Relaxed structures from a DFT study of these cases:
- triethylaluminium adsorbed on a full inhibitor layer of aniline (bound by aniline → C6H6N* + ½ H2; 2.0 per nm²) on bare W(110)
- the reaction AlEt3 → AlEt2* + Et* (AlEt3 = triethylaluminium) at a full inhibitor layer of aniline (bound by aniline → C6H6N* + ½ H2; 2.0 per nm²) on bare W(110)
- triethylaluminium adsorbed on a full inhibitor layer of aniline (bound by aniline → C6H6N* + ½ H2; 2.0 per nm²), less one molecule per cell, on bare W(110)
- the reaction AlEt3 → AlEt2* + Et* (AlEt3 = triethylaluminium) at a full inhibitor layer of aniline (bound by aniline → C6H6N* + ½ H2; 2.0 per nm²), less one molecule per cell, on bare W(110)

They can include metastable forms and reference structures, such as a clean host or a free molecule. Learned potentials proposed many of the starting structures, and made any amorphous part.

A slab (AlC24H33N3W84), relaxed in r2SCAN+rVV10 with the first 42 atoms held:
145
Lattice="12.9382 0 0 -5.9863 11.47 0 0 0 27.5" pbc="T T F"
W 3.862 0.273 6
W 11.586 0.819 6
W 6.373 1.365 6
W 1.159 1.912 6
W 8.883 2.458 6
W 3.669 3.004 6
W -1.545 3.55 6
W 6.179 4.096 6
W 0.965 4.643 6
W 8.69 5.189 6
W 3.476 5.735 6
W -1.738 6.281 6
W 5.986 6.827 6
W 0.772 7.374 6
W 8.497 7.92 6
W 3.283 8.466 6
W -1.931 9.012 6
W 5.793 9.558 6
W 0.579 10.104 6
W -4.635 10.651 6
W 3.09 11.197 6
W 0 0 8.235
W 7.724 0.546 8.235
W 2.51 1.092 8.235
W 10.235 1.639 8.235
W 5.021 2.185 8.235
W -0.193 2.731 8.235
W 7.531 3.277 8.235
W 2.317 3.823 8.235
W 10.042 4.37 8.235
W 4.828 4.916 8.235
W -0.386 5.462 8.235
W 7.338 6.008 8.235
W 2.124 6.554 8.235
W -3.09 7.101 8.235
W 4.635 7.647 8.235
W -0.579 8.193 8.235
W 7.145 8.739 8.235
W 1.931 9.285 8.235
W -3.283 9.832 8.235
W 4.441 10.378 8.235
W -0.772 10.924 8.235
W 8.867 2.474 10.448
W 8.484 7.947 10.445
W 3.864 0.267 10.501
W 11.589 0.83 10.473
W 6.367 1.342 10.469
W 1.174 1.906 10.478
W 3.69 3.008 10.475
W -1.561 3.548 10.476
W 6.177 4.072 10.462
W 0.959 4.632 10.48
W 8.692 5.212 10.454
W 3.47 5.729 10.453
W -1.708 6.271 10.459
W 5.974 6.824 10.46
W 0.771 7.366 10.474
W 3.282 8.477 10.48
W -1.946 8.997 10.49
W 5.788 9.589 10.476
W 0.571 10.092 10.481
W -4.638 10.653 10.463
W 3.092 11.212 10.482
W 7.507 3.29 12.539
W 2.533 1.078 12.603
W 7.359 5.972 12.623
W -3.101 7.001 12.604
W 4.693 7.698 12.624
W 7.156 8.724 12.588
W 1.964 9.306 12.623
W -0.765 10.913 12.635
W 7.679 0.526 12.65
W 10.165 1.653 12.684
W -0.175 2.723 12.735
W 2.31 3.811 12.739
W 10.092 4.366 12.711
W 4.865 4.957 12.668
W -0.404 5.452 12.661
W 2.177 6.536 12.695
W -0.507 8.174 12.689
W 4.449 10.387 12.711
W 6.955 11.458 12.73
W 5.003 2.197 12.784
W -3.289 9.842 12.798
N 10.02 3.063 14.427
N -0.591 6.886 14.403
C 4.065 6.361 14.537
C 8.613 7.115 14.508
C -1.884 7.433 14.618
C -4.47 8.6 14.584
C 11.028 2.109 14.687
C -3.008 6.532 14.736
C 10.527 0.738 14.785
C 0.397 1.352 14.822
C 4.108 3.89 14.769
C 4.826 5.136 14.828
C 1.953 5.16 14.846
C 2.626 6.435 14.844
H 4.621 7.287 14.813
C 5.528 11.133 14.77
C -0.51 2.496 14.88
C 2.651 3.885 14.899
H 7.771 6.519 14.9
C -2.035 8.851 14.915
C 6.917 11.465 14.947
H 7.535 0.851 14.999
N 4.832 2.674 14.965
H 9.176 2.878 14.962
H 7.498 8.928 14.987
C -3.335 9.413 15.01
H 1.42 1.524 15.142
H 0.103 7.133 15.104
H 0.942 5.13 15.233
H -2.879 5.565 15.211
H 5.223 10.161 15.163
H 9.607 0.573 15.332
H 4.168 1.964 15.279
H 7.952 4.369 15.446
H 5.764 5.186 15.357
H -1.202 9.37 15.367
H -5.361 10.766 15.434
H 2.281 7.232 15.498
H -0.668 11.256 15.476
H 2.226 3.131 15.557
H -0.289 3.311 15.564
H -3.474 10.303 15.61
H 0.637 10.155 15.929
C 7.124 0.828 16.04
C 0.18 11.125 16.169
Al 6.231 2.581 16.395
C 7.558 4.086 16.436
H 7.991 0.67 16.694
H 7.071 4.998 16.809
H 9.237 2.831 17.12
H -0.241 11.065 17.178
C 8.714 3.753 17.394
H 3.749 4.218 17.542
H 9.47 4.545 17.45
H 4.319 1.767 17.935
C 5.088 2.55 18.027
H 8.34 3.598 18.41
C 4.408 3.888 18.353
H 5.145 4.684 18.496
H 5.694 2.236 18.888
H 3.798 3.852 19.262

A slab (AlC24H33N3W84), relaxed in r2SCAN+rVV10 with the first 42 atoms held:
145
Lattice="12.9382 0 0 -5.9863 11.47 0 0 0 27.5" pbc="T T F"
W 3.862 0.273 6
W 11.586 0.819 6
W 6.373 1.365 6
W 1.159 1.912 6
W 8.883 2.458 6
W 3.669 3.004 6
W -1.545 3.55 6
W 6.179 4.096 6
W 0.965 4.643 6
W 8.69 5.189 6
W 3.476 5.735 6
W -1.738 6.281 6
W 5.986 6.827 6
W 0.772 7.374 6
W 8.497 7.92 6
W 3.283 8.466 6
W -1.931 9.012 6
W 5.793 9.558 6
W 0.579 10.104 6
W -4.635 10.651 6
W 3.09 11.197 6
W 0 0 8.235
W 7.724 0.546 8.235
W 2.51 1.092 8.235
W 10.235 1.639 8.235
W 5.021 2.185 8.235
W -0.193 2.731 8.235
W 7.531 3.277 8.235
W 2.317 3.823 8.235
W 10.042 4.37 8.235
W 4.828 4.916 8.235
W -0.386 5.462 8.235
W 7.338 6.008 8.235
W 2.124 6.554 8.235
W -3.09 7.101 8.235
W 4.635 7.647 8.235
W -0.579 8.193 8.235
W 7.145 8.739 8.235
W 1.931 9.285 8.235
W -3.283 9.832 8.235
W 4.441 10.378 8.235
W -0.772 10.924 8.235
W 8.487 7.945 10.447
W 3.861 0.266 10.498
W 11.586 0.83 10.476
W 6.365 1.344 10.463
W 1.171 1.905 10.477
W 8.865 2.47 10.451
W 3.689 3.012 10.471
W -1.562 3.548 10.477
W 6.179 4.077 10.459
W 0.956 4.633 10.479
W 8.693 5.213 10.456
W 3.47 5.729 10.457
W -1.707 6.273 10.46
W 5.975 6.825 10.465
W 0.773 7.366 10.47
W 3.282 8.476 10.482
W -1.944 8.999 10.489
W 5.788 9.587 10.48
W 0.572 10.093 10.479
W -4.64 10.651 10.463
W 3.095 11.211 10.48
W 7.503 3.29 12.54
W 7.672 0.533 12.649
W 2.519 1.076 12.599
W 7.37 5.968 12.629
W -3.094 7.003 12.617
W 4.704 7.679 12.636
W 7.159 8.72 12.592
W 1.974 9.292 12.616
W -0.771 10.899 12.639
W 10.16 1.651 12.698
W 4.987 2.2 12.735
W -0.181 2.723 12.737
W 2.307 3.816 12.731
W 10.094 4.367 12.708
W 4.871 4.954 12.685
W -0.402 5.458 12.663
W 2.178 6.534 12.692
W -0.5 8.177 12.68
W 4.457 10.377 12.703
W 6.95 11.457 12.735
W -3.291 9.843 12.798
N 10.034 3.091 14.435
N -0.572 6.923 14.411
C 8.636 7.127 14.531
C 4.124 6.315 14.571
C -1.861 7.482 14.621
C -4.457 8.611 14.587
C 11.035 2.131 14.695
H 7.634 0.8 14.8
C 10.521 0.766 14.798
C 0.396 1.35 14.813
C 4.092 3.842 14.776
C 1.968 5.169 14.827
C 2.677 6.427 14.838
C -2.977 6.572 14.76
C 5.509 11.149 14.765
H 5.992 0.086 14.902
C -0.499 2.505 14.88
N 4.744 2.584 14.941
C 2.634 3.877 14.891
C 4.846 5.065 14.859
H 7.799 6.523 14.925
H 4.695 7.224 14.86
C -2.02 8.91 14.91
C 6.904 11.465 14.945
H 9.19 2.912 14.972
H 7.504 8.937 14.973
C -3.335 9.442 15.013
H 1.423 1.51 15.132
H 4.016 1.899 15.148
H 0.129 7.18 15.102
H 0.956 5.165 15.217
H -2.826 5.606 15.228
H 5.196 10.177 15.155
H 9.61 0.611 15.363
H 5.799 5.075 15.368
H -1.197 9.445 15.375
H -5.383 10.766 15.443
C 6.848 0.437 15.52
H 2.343 7.223 15.499
H 2.187 3.139 15.552
H -0.264 3.316 15.565
H 7.772 4.03 15.64
H -3.49 10.333 15.608
H 1.689 9.888 15.758
Al 6.083 2.139 16.313
C 1.399 10.762 16.361
C 7.415 3.597 16.591
H 3.107 1.053 16.882
H 2.276 11.06 16.942
H 9.1 2.252 17.047
H 6.922 4.437 17.1
H 0.645 10.435 17.085
H -1.723 11.209 17.069
C 8.603 3.14 17.453
C 3.861 0.631 17.562
H 9.376 3.908 17.571
C 4.964 1.648 17.886
H 4.514 2.538 18.344
H 3.309 0.283 18.442
H 8.268 2.867 18.457
H 5.613 1.226 18.666

A slab (C18H18N3W84), relaxed in r2SCAN+rVV10 with the first 42 atoms held:
123
Lattice="12.9382 0 0 -5.9863 11.47 0 0 0 22.5" pbc="T T F"
W 3.862 0.273 6
W 11.586 0.819 6
W 6.373 1.365 6
W 1.159 1.912 6
W 8.883 2.458 6
W 3.669 3.004 6
W -1.545 3.55 6
W 6.179 4.096 6
W 0.965 4.643 6
W 8.69 5.189 6
W 3.476 5.735 6
W -1.738 6.281 6
W 5.986 6.827 6
W 0.772 7.374 6
W 8.497 7.92 6
W 3.283 8.466 6
W -1.931 9.012 6
W 5.793 9.558 6
W 0.579 10.104 6
W -4.635 10.651 6
W 3.09 11.197 6
W 0 0 8.235
W 7.724 0.546 8.235
W 2.51 1.092 8.235
W 10.235 1.639 8.235
W 5.021 2.185 8.235
W -0.193 2.731 8.235
W 7.531 3.277 8.235
W 2.317 3.823 8.235
W 10.042 4.37 8.235
W 4.828 4.916 8.235
W -0.386 5.462 8.235
W 7.338 6.008 8.235
W 2.124 6.554 8.235
W -3.09 7.101 8.235
W 4.635 7.647 8.235
W -0.579 8.193 8.235
W 7.145 8.739 8.235
W 1.931 9.285 8.235
W -3.283 9.832 8.235
W 4.441 10.378 8.235
W -0.772 10.924 8.235
W 8.869 2.474 10.446
W 8.485 7.946 10.449
W 3.864 0.271 10.499
W 11.588 0.834 10.476
W 6.371 1.338 10.457
W 1.174 1.908 10.486
W 3.691 3.006 10.479
W -1.561 3.55 10.477
W 6.172 4.065 10.472
W 0.956 4.634 10.479
W 8.691 5.212 10.458
W 3.471 5.729 10.458
W -1.709 6.275 10.459
W 5.976 6.824 10.463
W 0.773 7.368 10.474
W 3.284 8.474 10.475
W -1.947 8.996 10.484
W 5.79 9.588 10.477
W 0.571 10.09 10.476
W -4.641 10.656 10.464
W 3.097 11.209 10.473
W 7.499 3.276 12.539
W 7.693 0.517 12.622
W 2.526 1.08 12.602
W 7.365 5.963 12.631
W -3.099 7.006 12.621
W 4.701 7.684 12.63
W 7.156 8.724 12.587
W 1.973 9.306 12.623
W -0.75 10.909 12.622
W 10.156 1.658 12.695
W -0.184 2.728 12.742
W 2.295 3.826 12.729
W 10.089 4.371 12.701
W 4.855 4.961 12.679
W -0.408 5.46 12.662
W 2.171 6.545 12.69
W -0.505 8.181 12.684
W 4.453 10.378 12.696
W 6.944 11.468 12.744
W -3.287 9.849 12.786
W 5.017 2.179 12.856
N -0.578 6.934 14.413
N 9.992 3.108 14.45
C 8.633 7.143 14.533
C 4.115 6.331 14.581
C -1.866 7.501 14.621
C -4.461 8.628 14.579
C 10.976 2.134 14.722
C 4.075 3.855 14.726
C 10.466 0.772 14.808
C 0.348 1.36 14.838
N 4.73 2.596 14.788
C 1.958 5.177 14.84
C 2.667 6.435 14.841
C -2.981 6.594 14.77
C 5.46 11.156 14.752
C 12.844 0.002 14.948
C -0.554 2.506 14.888
H 9.122 2.905 14.936
C 2.618 3.885 14.886
C 4.838 5.078 14.852
H 7.79 6.542 14.918
H 4.681 7.243 14.867
C -2.024 8.933 14.894
H 7.498 8.958 14.96
C -3.341 9.465 14.999
H 0.125 7.189 15.101
H 5.151 10.181 15.138
H 1.369 1.527 15.166
H 0.945 5.176 15.225
H -2.824 5.624 15.227
H 9.538 0.599 15.344
H -1.198 9.481 15.34
H 5.788 5.071 15.373
H 2.188 3.126 15.53
H 2.325 7.238 15.49
H -5.439 10.773 15.461
H 5.282 2.41 15.616
H -0.317 3.331 15.556
H -3.499 10.366 15.577

A slab (AlC24H33N3W84), relaxed in r2SCAN+rVV10 with the first 42 atoms held:
145
Lattice="12.9382 0 0 -5.9863 11.47 0 0 0 27.5" pbc="T T F"
W 3.862 0.273 6
W 11.586 0.819 6
W 6.373 1.365 6
W 1.159 1.912 6
W 8.883 2.458 6
W 3.669 3.004 6
W -1.545 3.55 6
W 6.179 4.096 6
W 0.965 4.643 6
W 8.69 5.189 6
W 3.476 5.735 6
W -1.738 6.281 6
W 5.986 6.827 6
W 0.772 7.374 6
W 8.497 7.92 6
W 3.283 8.466 6
W -1.931 9.012 6
W 5.793 9.558 6
W 0.579 10.104 6
W -4.635 10.651 6
W 3.09 11.197 6
W 0 0 8.235
W 7.724 0.546 8.235
W 2.51 1.092 8.235
W 10.235 1.639 8.235
W 5.021 2.185 8.235
W -0.193 2.731 8.235
W 7.531 3.277 8.235
W 2.317 3.823 8.235
W 10.042 4.37 8.235
W 4.828 4.916 8.235
W -0.386 5.462 8.235
W 7.338 6.008 8.235
W 2.124 6.554 8.235
W -3.09 7.101 8.235
W 4.635 7.647 8.235
W -0.579 8.193 8.235
W 7.145 8.739 8.235
W 1.931 9.285 8.235
W -3.283 9.832 8.235
W 4.441 10.378 8.235
W -0.772 10.924 8.235
W 8.484 7.945 10.448
W 3.864 0.262 10.493
W 11.578 0.829 10.482
W 6.372 1.352 10.47
W 1.175 1.902 10.469
W 8.865 2.462 10.471
W 3.691 3.011 10.46
W -1.562 3.549 10.468
W 6.185 4.079 10.462
W 0.957 4.636 10.47
W 8.689 5.212 10.452
W 3.473 5.729 10.451
W -1.707 6.273 10.452
W 5.973 6.825 10.464
W 0.78 7.374 10.47
W 3.28 8.476 10.493
W -1.954 8.998 10.476
W 5.79 9.586 10.481
W 0.574 10.105 10.491
W -4.644 10.652 10.459
W 3.093 11.206 10.506
W 2.513 1.077 12.601
W 7.531 3.286 12.586
W 7.373 5.965 12.631
W -3.106 6.998 12.622
W 4.705 7.672 12.63
W -0.538 8.185 12.642
W 7.143 8.724 12.587
W -0.793 10.91 12.625
W 7.699 0.556 12.73
W 4.983 2.181 12.725
W -0.156 2.741 12.705
W 2.336 3.814 12.706
W 10.107 4.373 12.684
W 4.883 4.952 12.675
W -0.391 5.473 12.657
W 2.19 6.521 12.687
W 1.935 9.301 12.693
W 4.462 10.39 12.728
W 6.939 11.457 12.734
W 10.209 1.672 12.754
W -3.301 9.848 12.779
N 10.191 3.194 14.446
N -0.573 6.936 14.39
C 4.108 6.307 14.547
C 8.634 7.16 14.543
C 2.488 10.488 14.45
C -1.862 7.504 14.596
C -4.451 8.645 14.583
H 1.367 8.589 14.582
H 8.051 0.06 14.68
C 0.554 1.405 14.689
C 11.22 2.254 14.684
C 4.11 3.845 14.746
C -0.304 2.6 14.84
C 1.967 5.121 14.778
C 4.855 5.074 14.842
C 2.662 6.382 14.824
C -2.981 6.607 14.774
H 4.662 7.227 14.839
C 0.077 0.069 14.932
C 10.679 0.919 14.861
N 4.758 2.602 14.912
C 2.651 3.841 14.856
H 7.792 6.566 14.938
C -2.007 8.939 14.864
H 3.492 10.546 14.865
C 5.629 11.268 14.851
H 1.602 1.532 14.962
H 9.359 3.001 14.996
H 7.513 8.985 14.965
C -3.322 9.475 14.99
H 0.106 7.143 15.119
Al 6.592 2.078 15.18
H 0.957 5.113 15.171
H -2.826 5.639 15.235
C 1.726 9.444 15.232
H 4.121 1.924 15.318
H -1.19 9.471 15.342
H 5.336 10.326 15.31
H 5.79 5.105 15.382
H -5.257 10.842 15.429
H 9.803 0.852 15.5
H 2.228 3.108 15.539
H -0.026 3.375 15.548
H 2.33 7.104 15.558
H -3.458 10.361 15.595
H 7.988 4.366 15.714
H 0.827 9.847 15.688
H 2.363 8.979 15.987
H -0.473 11.381 16.081
C 7.568 3.509 16.252
C 6.17 0.66 16.547
H 6.685 3.909 16.771
H 7.052 0.109 16.892
H 9.539 2.774 16.927
C 8.551 3.016 17.326
H 4.533 1.782 17.49
C 5.446 1.247 17.769
H 8.189 2.113 17.822
H 8.712 3.77 18.104
H 6.07 1.967 18.304
H 5.154 0.478 18.491

A slab (AlC24H33N3W84), relaxed in r2SCAN+rVV10 with the first 42 atoms held:
145
Lattice="12.9382 0 0 -5.9863 11.47 0 0 0 27.5" pbc="T T F"
W 3.862 0.273 6
W 11.586 0.819 6
W 6.373 1.365 6
W 1.159 1.912 6
W 8.883 2.458 6
W 3.669 3.004 6
W -1.545 3.55 6
W 6.179 4.096 6
W 0.965 4.643 6
W 8.69 5.189 6
W 3.476 5.735 6
W -1.738 6.281 6
W 5.986 6.827 6
W 0.772 7.374 6
W 8.497 7.92 6
W 3.283 8.466 6
W -1.931 9.012 6
W 5.793 9.558 6
W 0.579 10.104 6
W -4.635 10.651 6
W 3.09 11.197 6
W 0 0 8.235
W 7.724 0.546 8.235
W 2.51 1.092 8.235
W 10.235 1.639 8.235
W 5.021 2.185 8.235
W -0.193 2.731 8.235
W 7.531 3.277 8.235
W 2.317 3.823 8.235
W 10.042 4.37 8.235
W 4.828 4.916 8.235
W -0.386 5.462 8.235
W 7.338 6.008 8.235
W 2.124 6.554 8.235
W -3.09 7.101 8.235
W 4.635 7.647 8.235
W -0.579 8.193 8.235
W 7.145 8.739 8.235
W 1.931 9.285 8.235
W -3.283 9.832 8.235
W 4.441 10.378 8.235
W -0.772 10.924 8.235
W 8.484 7.944 10.448
W 3.865 0.262 10.493
W 11.579 0.829 10.482
W 6.371 1.352 10.47
W 1.175 1.902 10.469
W 8.865 2.462 10.47
W 3.691 3.011 10.46
W -1.562 3.549 10.468
W 6.184 4.079 10.462
W 0.957 4.636 10.469
W 8.689 5.212 10.451
W 3.472 5.729 10.451
W -1.707 6.273 10.452
W 5.972 6.825 10.465
W 0.78 7.374 10.471
W 3.28 8.476 10.493
W -1.954 8.997 10.476
W 5.79 9.586 10.481
W 0.574 10.105 10.491
W -4.644 10.652 10.458
W 3.092 11.206 10.506
W 2.513 1.077 12.601
W 7.531 3.286 12.586
W 7.372 5.964 12.631
W -3.107 6.996 12.623
W 4.705 7.673 12.63
W -0.539 8.185 12.642
W 7.143 8.723 12.587
W -0.792 10.911 12.627
W 7.698 0.557 12.73
W 4.983 2.181 12.725
W -0.156 2.741 12.705
W 2.336 3.813 12.705
W 10.107 4.372 12.683
W 4.881 4.952 12.674
W -0.391 5.472 12.657
W 2.19 6.52 12.689
W 1.935 9.302 12.695
W 4.463 10.391 12.728
W 6.94 11.456 12.732
W 10.21 1.672 12.753
W -3.3 9.846 12.778
N 10.195 3.194 14.446
N -0.572 6.935 14.39
C 2.492 10.489 14.45
C 4.102 6.307 14.545
C 8.635 7.16 14.546
C -1.861 7.504 14.595
C -4.449 8.646 14.582
H 1.367 8.59 14.571
H 8.052 0.059 14.681
C 0.557 1.402 14.684
C 11.224 2.253 14.681
C 4.107 3.845 14.745
C -0.3 2.598 14.838
C 1.963 5.118 14.778
C 4.85 5.075 14.84
C 2.656 6.381 14.824
C -2.98 6.608 14.777
H 4.655 7.228 14.837
C 5.632 11.267 14.849
C 0.08 0.067 14.931
C 10.682 0.918 14.858
N 4.756 2.602 14.914
C 2.648 3.839 14.855
H 7.793 6.568 14.942
C -2.004 8.941 14.859
H 3.497 10.548 14.862
H 1.606 1.528 14.957
H 9.364 3 14.997
H 7.515 8.987 14.962
C -3.32 9.477 14.988
H 0.107 7.142 15.119
Al 6.59 2.083 15.18
H 0.953 5.108 15.17
H -2.825 5.64 15.235
C 1.737 9.438 15.227
H 4.118 1.925 15.318
H -1.188 9.473 15.338
H 5.338 10.325 15.309
H 5.784 5.108 15.381
H -5.254 10.84 15.429
H 9.806 0.851 15.497
H 2.226 3.105 15.538
H -0.022 3.37 15.549
H 2.324 7.101 15.56
H -3.455 10.362 15.596
H 7.998 4.363 15.687
H 0.845 9.835 15.7
H 2.384 8.963 15.967
H -0.421 11.352 16.083
C 7.567 3.521 16.241
C 6.19 0.659 16.546
H 6.69 3.944 16.753
H 7.092 0.146 16.899
H 9.503 2.701 16.927
C 8.542 3.036 17.325
H 4.472 1.665 17.473
C 5.434 1.227 17.757
H 8.132 2.194 17.886
H 8.769 3.827 18.048
H 5.996 2.022 18.255
H 5.222 0.464 18.513

A slab (AlC18H27N2W84), relaxed in r2SCAN+rVV10 with the first 42 atoms held:
132
Lattice="12.9382 0 0 -5.9863 11.47 0 0 0 25" pbc="T T F"
W 3.862 0.273 6
W 11.586 0.819 6
W 6.373 1.365 6
W 1.159 1.912 6
W 8.883 2.458 6
W 3.669 3.004 6
W -1.545 3.55 6
W 6.179 4.096 6
W 0.965 4.643 6
W 8.69 5.189 6
W 3.476 5.735 6
W -1.738 6.281 6
W 5.986 6.827 6
W 0.772 7.374 6
W 8.497 7.92 6
W 3.283 8.466 6
W -1.931 9.012 6
W 5.793 9.558 6
W 0.579 10.104 6
W -4.635 10.651 6
W 3.09 11.197 6
W 0 0 8.235
W 7.724 0.546 8.235
W 2.51 1.092 8.235
W 10.235 1.639 8.235
W 5.021 2.185 8.235
W -0.193 2.731 8.235
W 7.531 3.277 8.235
W 2.317 3.823 8.235
W 10.042 4.37 8.235
W 4.828 4.916 8.235
W -0.386 5.462 8.235
W 7.338 6.008 8.235
W 2.124 6.554 8.235
W -3.09 7.101 8.235
W 4.635 7.647 8.235
W -0.579 8.193 8.235
W 7.145 8.739 8.235
W 1.931 9.285 8.235
W -3.283 9.832 8.235
W 4.441 10.378 8.235
W -0.772 10.924 8.235
W 6.38 1.341 10.44
W 8.868 2.476 10.439
W 0.938 4.632 10.444
W 0.776 7.387 10.447
W 3.867 0.283 10.478
W 11.591 0.824 10.479
W 1.169 1.906 10.506
W 3.68 3.01 10.509
W -1.571 3.541 10.469
W 6.183 4.078 10.458
W 8.704 5.217 10.474
W 3.466 5.729 10.477
W -1.741 6.294 10.486
W 5.969 6.816 10.485
W 8.492 7.92 10.476
W 3.297 8.479 10.478
W -1.944 8.995 10.482
W 5.8 9.569 10.502
W 0.573 10.082 10.472
W -4.63 10.666 10.457
W 3.096 11.201 10.479
W 7.501 3.263 12.523
W 7.682 0.529 12.6
W -0.42 5.424 12.564
W 7.351 5.997 12.612
W 2.109 6.571 12.578
W 7.162 8.697 12.613
W 1.979 9.295 12.64
W -3.281 9.863 12.595
W -0.753 10.882 12.595
W 2.564 1.061 12.714
W 10.17 1.647 12.675
W 5.038 2.138 12.685
W -0.186 2.727 12.749
W 2.222 3.926 12.727
W 10.092 4.377 12.691
W 4.674 7.635 12.664
W -0.533 8.159 12.742
W 4.465 10.378 12.722
W 4.938 4.871 12.782
W -3.096 7.102 12.817
W -5.942 11.443 12.76
N 3.779 1.847 14.401
N 10.004 3.08 14.421
C 4.055 6.051 14.544
C 3.817 3.259 14.644
C 2.671 5.441 14.573
H 9.106 6.364 14.597
C 10.987 2.1 14.688
C 5.502 11.121 14.745
C 10.486 0.726 14.772
C 2.565 3.981 14.83
H 4.114 7.126 14.823
Al -2.121 8.729 14.82
C 0.365 1.344 14.919
C -0.553 2.471 14.902
H 9.141 2.891 14.924
H 1.924 8.882 14.897
C 5.086 3.867 14.966
C 5.195 5.273 15.008
H 0.243 7.028 15.042
C 6.891 11.452 14.986
H 1.924 6.011 15.136
C -0.096 8.061 15.139
H 5.196 10.142 15.124
H 4.128 1.263 15.156
H 9.571 0.552 15.331
H 1.376 1.54 15.257
H 5.916 3.236 15.268
C -3.209 7.015 15.294
H 6.076 5.763 15.407
H -5.384 10.718 15.423
H -0.342 3.326 15.54
H 1.872 3.622 15.587
C 1.046 8.968 15.577
H 0.761 10.021 15.593
H -1.616 5.59 15.701
H 8.923 7.532 15.832
H -0.744 7.951 16.036
H -3.238 10.72 16.022
C -2.471 6.04 16.212
H -1.502 10.767 16.176
C -2.37 10.094 16.258
H 9.822 5.214 16.532
H 1.446 8.699 16.564
H -2.108 6.537 17.117
C -2.475 9.56 17.691
H -3.336 8.897 17.809
H -1.589 8.984 17.974
H -2.582 10.36 18.43

A slab (AlC18H27N2W84), relaxed in r2SCAN+rVV10 with the first 42 atoms held:
132
Lattice="12.9382 0 0 -5.9863 11.47 0 0 0 25" pbc="T T F"
W 3.862 0.273 6
W 11.586 0.819 6
W 6.373 1.365 6
W 1.159 1.912 6
W 8.883 2.458 6
W 3.669 3.004 6
W -1.545 3.55 6
W 6.179 4.096 6
W 0.965 4.643 6
W 8.69 5.189 6
W 3.476 5.735 6
W -1.738 6.281 6
W 5.986 6.827 6
W 0.772 7.374 6
W 8.497 7.92 6
W 3.283 8.466 6
W -1.931 9.012 6
W 5.793 9.558 6
W 0.579 10.104 6
W -4.635 10.651 6
W 3.09 11.197 6
W 0 0 8.235
W 7.724 0.546 8.235
W 2.51 1.092 8.235
W 10.235 1.639 8.235
W 5.021 2.185 8.235
W -0.193 2.731 8.235
W 7.531 3.277 8.235
W 2.317 3.823 8.235
W 10.042 4.37 8.235
W 4.828 4.916 8.235
W -0.386 5.462 8.235
W 7.338 6.008 8.235
W 2.124 6.554 8.235
W -3.09 7.101 8.235
W 4.635 7.647 8.235
W -0.579 8.193 8.235
W 7.145 8.739 8.235
W 1.931 9.285 8.235
W -3.283 9.832 8.235
W 4.441 10.378 8.235
W -0.772 10.924 8.235
W 6.384 1.348 10.439
W 8.87 2.471 10.444
W 3.856 0.289 10.458
W 11.592 0.819 10.476
W 1.167 1.909 10.505
W 3.68 3.014 10.5
W -1.57 3.54 10.467
W 6.185 4.083 10.458
W 0.934 4.634 10.454
W 8.694 5.21 10.47
W 3.468 5.73 10.475
W -1.744 6.283 10.469
W 5.966 6.816 10.487
W 0.778 7.396 10.461
W 8.484 7.916 10.462
W 3.291 8.479 10.494
W -1.939 9.006 10.47
W 5.797 9.569 10.495
W 0.585 10.088 10.473
W -4.624 10.659 10.469
W 3.092 11.194 10.49
W 7.498 3.258 12.526
W 7.656 0.521 12.632
W -0.43 5.424 12.577
W 7.397 6 12.64
W 2.091 6.581 12.59
W 7.187 8.682 12.608
W -3.257 9.844 12.591
W -0.766 10.89 12.594
W 2.573 1.06 12.703
W 10.169 1.64 12.667
W 5.035 2.146 12.672
W -0.182 2.72 12.749
W 2.241 3.923 12.715
W 10.074 4.363 12.705
W -3.06 7.07 12.698
W 4.685 7.629 12.651
W -0.626 8.185 12.715
W 4.495 10.38 12.704
W 4.959 4.882 12.778
W 1.953 9.271 12.757
W -5.927 11.443 12.752
N 3.787 1.85 14.394
N 10.039 3.071 14.424
C 4.074 6.054 14.545
C 3.825 3.259 14.642
C 2.693 5.44 14.555
C -1.594 7.352 14.623
C 10.533 0.721 14.743
C 11.039 2.095 14.657
H -2.715 7.055 14.656
C 5.544 11.112 14.729
C 2.576 3.986 14.822
H -0.59 5.347 14.77
H 4.131 7.121 14.847
H 2.899 8.941 14.837
Al 0.289 9.928 14.821
C 0.407 1.329 14.903
C -0.506 2.464 14.897
H 9.195 2.887 14.959
C 5.096 3.865 14.958
C 5.211 5.271 15.004
C 6.93 11.439 14.982
H 4.172 1.268 15.132
H 1.924 6.029 15.068
H 5.235 10.13 15.1
H 1.42 1.522 15.241
H 9.63 0.567 15.321
H 5.925 3.232 15.258
H -1.655 8.224 15.282
H 6.092 5.757 15.408
C -0.889 6.229 15.386
H -5.343 10.704 15.416
H -2.711 10.763 15.446
C 2.035 9.149 15.5
H -0.298 3.299 15.559
H 1.87 3.631 15.569
H 0.023 6.604 15.857
H 1.76 8.162 15.892
H -1.525 5.785 16.163
C -2.284 10.492 16.423
C -0.752 10.551 16.423
H 2.306 11.126 16.45
H 5.57 0.119 16.569
H -2.643 9.484 16.642
C 2.499 10.067 16.647
H 3.568 9.968 16.864
H -2.73 11.154 17.175
H -0.368 10.016 17.3
H 1.958 9.827 17.563
